Relaxed structures: P4/mcc NbTe4(100) on Fd-3m C(111)

2 cells of NbTe4(100) on 17 of C(111), with [010] along [2-31]; the film is strained by +3.3% and −0.1% in the plane and −0.4% along its normal. The learned potential PET-MAD placed the film on the substrate, for up to three pairs of terminations. DFT then relaxed up to 6 Å on each side of the interface, with the rest of the substrate held and the rest of the film rigid, and the same atoms of each slab alone.

The slab of Fd-3m C(111) alone (238 C and 17 H atoms), relaxed in r2SCAN+rVV10:
255
Lattice="-1.2582 6.5379 0 -13.8405 -2.1793 0 0 0 28" pbc="T T F"
H -12.581 -1.453 7.018
H -10.064 -1.453 7.018
H -13.839 0.726 7.018
H -11.322 0.726 7.018
H -8.806 0.726 7.018
H -6.289 0.726 7.018
H -3.773 0.726 7.018
H -1.257 0.726 7.018
H -12.581 2.905 7.018
H -10.064 2.905 7.018
H -7.548 2.905 7.018
H -5.031 2.905 7.018
H -2.515 2.905 7.018
H -8.806 5.085 7.018
H -6.289 5.085 7.018
H -3.773 5.085 7.018
H -1.257 5.085 7.018
C -12.582 -1.453 8.118
C -10.065 -1.453 8.118
C -13.84 0.726 8.118
C -11.324 0.726 8.118
C -8.807 0.726 8.118
C -6.291 0.726 8.118
C -3.774 0.726 8.118
C -1.258 0.726 8.118
C -12.582 2.905 8.118
C -10.065 2.905 8.118
C -7.549 2.905 8.118
C -5.032 2.905 8.118
C -2.516 2.905 8.118
C -8.807 5.085 8.118
C -6.291 5.085 8.118
C -3.774 5.085 8.118
C -1.258 5.085 8.118
C -13.84 -0.727 8.602
C -11.323 -0.727 8.602
C -8.807 -0.727 8.602
C -6.29 -0.727 8.602
C -12.582 1.452 8.602
C -10.065 1.452 8.602
C -7.549 1.452 8.602
C -5.032 1.452 8.602
C -2.516 1.452 8.602
C -13.84 3.631 8.602
C -11.323 3.632 8.602
C -8.807 3.632 8.602
C -6.29 3.632 8.602
C -3.774 3.631 8.602
C -1.258 3.631 8.602
C -5.032 5.811 8.602
C -2.516 5.811 8.602
C -13.84 -0.727 10.144
C -11.324 -0.727 10.144
C -8.807 -0.727 10.144
C -6.291 -0.727 10.144
C -12.582 1.453 10.144
C -10.066 1.453 10.144
C -7.549 1.453 10.144
C -5.033 1.453 10.144
C -2.516 1.452 10.144
C -13.84 3.632 10.144
C -11.324 3.632 10.144
C -8.807 3.632 10.144
C -6.291 3.632 10.144
C -3.775 3.632 10.144
C -1.258 3.632 10.144
C -5.033 5.811 10.144
C -2.516 5.811 10.144
C -12.582 0 10.656
C -10.065 0 10.656
C -7.549 0 10.656
C -5.033 0 10.656
C -2.516 0 10.656
C 0 0 10.656
C -13.84 2.179 10.656
C -11.324 2.179 10.656
C -8.807 2.179 10.656
C -6.291 2.179 10.656
C -3.774 2.179 10.656
C -1.258 2.179 10.656
C -12.582 4.358 10.656
C -10.066 4.358 10.656
C -7.549 4.358 10.656
C -5.033 4.358 10.656
C -2.516 4.358 10.656
C -12.582 0 12.194
C -10.066 0 12.194
C -7.549 0 12.194
C -5.033 0 12.194
C -2.517 0 12.194
C 0 0 12.194
C -13.84 2.179 12.194
C -11.324 2.179 12.194
C -8.808 2.179 12.194
C -6.291 2.179 12.194
C -3.775 2.179 12.194
C -1.258 2.179 12.194
C -12.582 4.359 12.194
C -10.066 4.359 12.194
C -7.549 4.359 12.194
C -5.033 4.359 12.194
C -2.517 4.359 12.194
C -12.582 -1.453 12.707
C -10.066 -1.453 12.707
C -13.84 0.726 12.707
C -11.324 0.726 12.707
C -8.808 0.726 12.707
C -6.291 0.726 12.707
C -3.775 0.726 12.707
C -1.258 0.726 12.707
C -12.582 2.906 12.707
C -10.066 2.906 12.707
C -7.549 2.906 12.707
C -5.033 2.906 12.707
C -2.517 2.906 12.707
C -8.808 5.085 12.707
C -6.291 5.085 12.707
C -3.775 5.085 12.707
C -1.258 5.085 12.707
C -12.582 -1.453 14.248
C -10.066 -1.453 14.248
C -13.84 0.726 14.248
C -11.324 0.726 14.248
C -8.808 0.726 14.248
C -6.291 0.726 14.248
C -3.775 0.726 14.248
C -1.258 0.726 14.248
C -12.582 2.906 14.248
C -10.066 2.906 14.248
C -7.549 2.906 14.248
C -5.033 2.906 14.248
C -2.517 2.906 14.248
C -8.808 5.085 14.248
C -6.291 5.085 14.248
C -3.775 5.085 14.248
C -1.258 5.085 14.248
C -13.84 -0.726 14.762
C -11.324 -0.726 14.762
C -8.808 -0.726 14.762
C -6.291 -0.726 14.762
C -12.582 1.453 14.762
C -10.066 1.453 14.762
C -7.549 1.453 14.762
C -5.033 1.453 14.762
C -2.517 1.453 14.762
C -13.84 3.632 14.762
C -11.324 3.632 14.762
C -8.808 3.632 14.762
C -6.291 3.632 14.762
C -3.775 3.632 14.762
C -1.258 3.632 14.762
C -5.033 5.811 14.762
C -2.517 5.811 14.762
C -13.84 -0.726 16.303
C -11.324 -0.726 16.303
C -8.808 -0.726 16.303
C -6.291 -0.726 16.303
C -12.582 1.453 16.303
C -10.066 1.453 16.303
C -7.549 1.453 16.303
C -5.033 1.453 16.303
C -2.517 1.453 16.303
C -13.84 3.632 16.303
C -11.324 3.632 16.303
C -8.808 3.632 16.303
C -6.291 3.632 16.303
C -3.775 3.632 16.303
C -1.258 3.632 16.303
C -5.033 5.811 16.303
C -2.517 5.811 16.303
C -12.582 0 16.817
C -10.066 0 16.817
C -7.549 0 16.817
C -5.033 0 16.817
C -2.517 0 16.817
C 0 0 16.817
C -13.84 2.179 16.817
C -11.324 2.179 16.817
C -8.808 2.179 16.817
C -6.291 2.179 16.817
C -3.775 2.179 16.817
C -1.258 2.179 16.817
C -12.582 4.359 16.817
C -10.066 4.359 16.817
C -7.549 4.359 16.817
C -5.033 4.359 16.817
C -2.517 4.359 16.817
C -12.582 -0.001 18.371
C -10.069 0 18.371
C -7.553 0 18.375
C -5.033 0.004 18.372
C -2.514 0.003 18.374
C -13.838 2.177 18.373
C -11.323 2.176 18.372
C -8.807 2.181 18.371
C -6.291 2.18 18.37
C -3.776 2.181 18.371
C -1.26 2.18 18.372
C -12.581 4.358 18.375
C -10.065 4.356 18.374
C -7.547 4.357 18.372
C -5.032 4.36 18.376
C -2.513 4.359 18.375
C -1.256 6.536 18.373
C -12.581 -1.452 18.856
C -10.064 -1.452 18.855
C -13.84 0.724 18.854
C -11.325 0.725 18.856
C -8.812 0.728 18.853
C -6.293 0.728 18.852
C -3.773 0.728 18.852
C -1.255 0.728 18.855
C -12.579 2.905 18.857
C -10.067 2.903 18.852
C -7.548 2.905 18.854
C -5.033 2.906 18.852
C -2.517 2.905 18.855
C -8.806 5.083 18.856
C -6.29 5.088 18.853
C -3.772 5.088 18.857
C -1.254 5.084 18.858
C -12.587 -1.451 20.54
C -10.071 -1.448 20.542
C -13.842 0.733 20.544
C -11.329 0.73 20.549
C -8.813 0.729 20.537
C -6.295 0.729 20.547
C -3.775 0.729 20.546
C -1.258 0.729 20.544
C -12.582 2.913 20.54
C -10.07 2.909 20.538
C -7.553 2.906 20.543
C -5.037 2.907 20.546
C -2.518 2.909 20.547
C -8.812 5.087 20.536
C -6.295 5.086 20.541
C -3.777 5.088 20.541
C -1.262 5.089 20.542
C -13.841 -0.72 20.81
C -11.331 -0.724 20.812
C -8.811 -0.723 20.807
C -6.296 -0.724 20.808
C -12.585 1.461 20.814
C -10.07 1.457 20.81
C -7.554 1.453 20.813
C -5.035 1.454 20.812
C -2.517 1.456 20.811
C -13.844 3.634 20.808
C -11.325 3.638 20.81
C -8.811 3.634 20.807
C -6.295 3.633 20.809
C -3.777 3.635 20.809
C -1.26 3.638 20.812
C -5.036 5.813 20.808
C -2.519 5.814 20.809

The strained slab of P4/mcc NbTe4(100) alone (8 Nb and 32 Te atoms), relaxed in r2SCAN+rVV10:
40
Lattice="-1.2582 6.5379 0 -13.8405 -2.1793 0 0 0 24" pbc="T T F"
Te -8.607 1.716 6.726
Te -12.282 2.459 6.718
Te -1.683 2.806 6.724
Te -5.362 3.553 6.73
Te -11.826 -0.217 7.756
Te -4.906 0.877 7.761
Te -9.063 4.393 7.761
Te -2.137 5.484 7.76
Nb -13.899 1.544 8.879
Nb -10.452 2.088 8.875
Nb -6.99 2.633 8.883
Nb -3.516 3.179 8.877
Te -8.357 0.203 9.709
Te -1.43 1.293 9.708
Te -12.536 3.976 9.709
Te -5.614 5.064 9.709
Te -12.017 0.846 10.979
Te -5.096 1.936 10.978
Te -8.874 3.331 10.98
Te -1.948 4.421 10.98
Te -8.561 1.335 13.037
Te -1.641 2.425 13.037
Te -12.343 2.837 13.039
Te -5.422 3.927 13.039
Te -11.83 -0.314 14.287
Te -4.91 0.776 14.287
Te -9.071 4.484 14.285
Te -2.151 5.573 14.285
Nb -13.909 1.547 15.127
Nb -10.449 2.089 15.127
Nb -6.989 2.636 15.127
Nb -3.529 3.179 15.127
Te -8.371 0.327 16.245
Te -1.451 1.416 16.245
Te -12.528 3.859 16.243
Te -5.608 4.949 16.243
Te -12.079 1.204 17.323
Te -5.159 2.294 17.323
Te -8.821 2.976 17.328
Te -1.9 4.066 17.328
